Relaxed structures from a DFT study of H2Se adsorbed on Si(100)-(2×1), with one OH and one H on each dimer, and every OH on the same side of the row

They can include metastable forms and reference structures, such as a clean host or a free molecule. Learned potentials proposed many of the starting structures, and made any amorphous part.

A slab (H26O4SeSi56), relaxed in r2SCAN+rVV10 with the first 32 atoms held:
87
Lattice="10.8715 0 0 0 10.8715 0 0 0 28" pbc="T T F"
H 0.806 0.806 5.006
H 6.239 0.804 5
H 1.912 1.912 5.006
H 7.35 1.914 5
H 3.524 3.524 5.006
H 8.957 3.522 5
H 4.63 4.63 5.006
H 10.068 4.632 5
H 0.804 6.239 5
H 6.242 6.242 5.006
H 7.348 7.348 5.006
H 1.914 7.35 5
H 3.522 8.957 5
H 8.959 8.959 5.006
H 4.632 10.068 5
H 10.066 10.066 5.006
Si 0 0 5.928
Si 5.436 0 5.928
Si 2.718 2.718 5.928
Si 8.154 2.718 5.928
Si 0 5.436 5.928
Si 5.436 5.436 5.928
Si 2.718 8.154 5.928
Si 8.154 8.154 5.928
Si 4.077 1.359 7.287
Si 9.513 1.359 7.287
Si 1.359 4.077 7.287
Si 6.795 4.077 7.287
Si 4.077 6.795 7.287
Si 9.513 6.795 7.287
Si 1.359 9.513 7.287
Si 6.795 9.513 7.287
Si 8.128 0.021 8.644
Si 5.452 2.688 8.643
Si 10.851 2.743 8.643
Si 8.178 5.425 8.644
Si 2.694 5.457 8.644
Si 0.013 8.128 8.644
Si 5.415 8.179 8.645
Si 2.75 10.853 8.643
Si 1.372 1.368 9.916
Si 4.068 4.065 9.919
Si 6.803 6.811 9.929
Si 9.494 9.5 9.925
Si 6.785 1.349 10.082
Si 9.517 4.086 10.074
Si 1.353 6.792 10.076
Si 4.088 9.521 10.084
Si 5.461 5.407 11.206
Si 0.031 10.84 11.197
Si 2.712 2.722 11.271
Si 8.136 8.17 11.293
Si 8.152 2.719 11.449
Si 0 5.437 11.489
Si 2.727 8.149 11.454
Si 5.445 10.863 11.514
Si 9.598 1.269 12.629
Si 4.166 6.704 12.649
Si 4.011 1.431 12.747
Si 6.737 4.139 12.717
Si 9.441 6.862 12.742
Si 1.3 9.567 12.712
Si 1.42 4.019 12.772
Si 6.851 9.449 12.836
Si 2.196 0.501 13.927
Si 0.46 2.183 13.916
Si 4.936 3.241 13.937
Si 3.239 4.969 13.943
Si 7.649 5.926 13.947
Si 10.385 8.653 13.941
Si 8.718 10.405 13.947
Si 5.893 7.592 13.977
H 2.507 0.131 15.342
H 5.317 2.9 15.342
H 8.012 5.537 15.343
H 10.765 8.306 15.343
O 10.676 2.434 15.436
O 8.44 0.112 15.492
O 2.825 5.461 15.473
O 5.273 7.76 15.503
H 9.022 0.842 15.744
H 4.839 0.518 15.793
H 3.41 6.134 15.843
H 5.338 8.624 15.958
H 0.328 2.94 16.065
H 6.75 0.042 16.498
Se 5.369 10.729 16.988

A slab (H26O4SeSi56), relaxed in r2SCAN+rVV10 with the first 32 atoms held:
87
Lattice="10.8715 0 0 0 10.8715 0 0 0 28" pbc="T T F"
H 0.806 0.806 5.006
H 6.239 0.804 5
H 1.912 1.912 5.006
H 7.35 1.914 5
H 3.524 3.524 5.006
H 8.957 3.522 5
H 4.63 4.63 5.006
H 10.068 4.632 5
H 0.804 6.239 5
H 6.242 6.242 5.006
H 7.348 7.348 5.006
H 1.914 7.35 5
H 3.522 8.957 5
H 8.959 8.959 5.006
H 4.632 10.068 5
H 10.066 10.066 5.006
Si 0 0 5.928
Si 5.436 0 5.928
Si 2.718 2.718 5.928
Si 8.154 2.718 5.928
Si 0 5.436 5.928
Si 5.436 5.436 5.928
Si 2.718 8.154 5.928
Si 8.154 8.154 5.928
Si 4.077 1.359 7.287
Si 9.513 1.359 7.287
Si 1.359 4.077 7.287
Si 6.795 4.077 7.287
Si 4.077 6.795 7.287
Si 9.513 6.795 7.287
Si 1.359 9.513 7.287
Si 6.795 9.513 7.287
Si 8.133 0.025 8.643
Si 5.46 2.707 8.644
Si 10.848 2.739 8.644
Si 8.167 5.41 8.644
Si 2.698 5.461 8.645
Si 0.032 8.136 8.643
Si 5.41 8.175 8.644
Si 2.735 10.842 8.643
Si 1.35 1.347 9.919
Si 4.085 4.093 9.929
Si 6.776 6.782 9.926
Si 9.526 9.521 9.916
Si 6.799 1.368 10.075
Si 9.507 4.074 10.077
Si 1.37 6.803 10.084
Si 4.068 9.503 10.082
Si 2.743 2.689 11.206
Si 8.185 8.122 11.197
Si 10.865 0.004 11.27
Si 5.418 5.451 11.293
Si 5.435 0.001 11.45
Si 8.154 2.719 11.49
Si 0.009 5.431 11.454
Si 2.728 8.145 11.513
Si 1.448 3.986 12.648
Si 6.88 9.423 12.629
Si 4.019 1.421 12.719
Si 6.723 4.144 12.743
Si 9.454 6.849 12.712
Si 1.293 9.585 12.746
Si 9.574 1.3 12.773
Si 4.133 6.731 12.835
Si 2.219 0.522 13.938
Si 0.522 2.251 13.943
Si 4.931 3.209 13.948
Si 7.667 5.936 13.941
Si 5.999 7.688 13.946
Si 10.351 8.654 13.927
Si 8.614 10.335 13.916
Si 3.174 4.875 13.977
H 2.598 0.179 15.343
H 5.294 2.821 15.344
H 8.046 5.589 15.343
H 10.664 8.284 15.342
O 7.959 10.587 15.436
O 0.11 2.745 15.473
O 2.55 5.044 15.5
O 5.718 8.267 15.491
H 6.3 8.998 15.743
H 0.691 3.424 15.839
H 2.11 8.67 15.833
H 2.627 5.903 15.963
H 8.483 0.22 16.065
H 4.034 8.191 16.502
Se 2.662 8 17.014

A slab (H26O4SeSi56), relaxed in r2SCAN+rVV10 with the first 32 atoms held:
87
Lattice="10.8715 0 0 0 10.8715 0 0 0 28" pbc="T T F"
H 0.806 0.806 5.006
H 6.239 0.804 5
H 1.912 1.912 5.006
H 7.35 1.914 5
H 3.524 3.524 5.006
H 8.957 3.522 5
H 4.63 4.63 5.006
H 10.068 4.632 5
H 0.804 6.239 5
H 6.242 6.242 5.006
H 7.348 7.348 5.006
H 1.914 7.35 5
H 3.522 8.957 5
H 8.959 8.959 5.006
H 4.632 10.068 5
H 10.066 10.066 5.006
Si 0 0 5.928
Si 5.436 0 5.928
Si 2.718 2.718 5.928
Si 8.154 2.718 5.928
Si 0 5.436 5.928
Si 5.436 5.436 5.928
Si 2.718 8.154 5.928
Si 8.154 8.154 5.928
Si 4.077 1.359 7.287
Si 9.513 1.359 7.287
Si 1.359 4.077 7.287
Si 6.795 4.077 7.287
Si 4.077 6.795 7.287
Si 9.513 6.795 7.287
Si 1.359 9.513 7.287
Si 6.795 9.513 7.287
Si 8.132 0.025 8.643
Si 5.46 2.705 8.644
Si 10.848 2.74 8.643
Si 8.169 5.41 8.644
Si 2.696 5.46 8.645
Si 0.029 8.135 8.642
Si 5.412 8.175 8.644
Si 2.735 10.844 8.643
Si 1.351 1.351 9.92
Si 4.083 4.089 9.928
Si 6.781 6.784 9.925
Si 9.523 9.521 9.917
Si 6.799 1.368 10.076
Si 9.508 4.075 10.079
Si 1.366 6.801 10.082
Si 4.07 9.504 10.08
Si 2.74 2.693 11.215
Si 8.184 8.125 11.207
Si 10.868 0.002 11.263
Si 5.423 5.447 11.282
Si 5.436 0.001 11.452
Si 8.157 2.718 11.49
Si 0.004 5.434 11.462
Si 2.726 8.146 11.502
Si 6.882 9.429 12.641
Si 4.015 1.416 12.721
Si 1.438 3.986 12.665
Si 6.727 4.146 12.74
Si 9.454 6.855 12.725
Si 1.292 9.583 12.736
Si 9.577 1.294 12.767
Si 4.131 6.725 12.809
Si 2.219 0.507 13.942
Si 0.521 2.236 13.949
Si 4.936 3.207 13.94
Si 7.655 5.945 13.942
Si 5.974 7.69 13.934
Si 10.368 8.654 13.939
Si 8.625 10.334 13.925
Si 3.18 4.873 13.967
H 2.594 0.146 15.342
H 5.299 2.821 15.338
H 8.02 5.595 15.35
H 10.717 8.29 15.346
O 7.98 10.613 15.444
O 0.097 2.721 15.48
O 2.549 5.088 15.488
O 5.639 8.25 15.477
H 0.658 3.418 15.842
H 6.197 8.99 15.751
H 8.51 0.263 16.054
H 3.21 5.257 16.186
H 5.434 6.789 16.846
Se 5.137 5.577 17.638
H 4.257 6.345 18.523
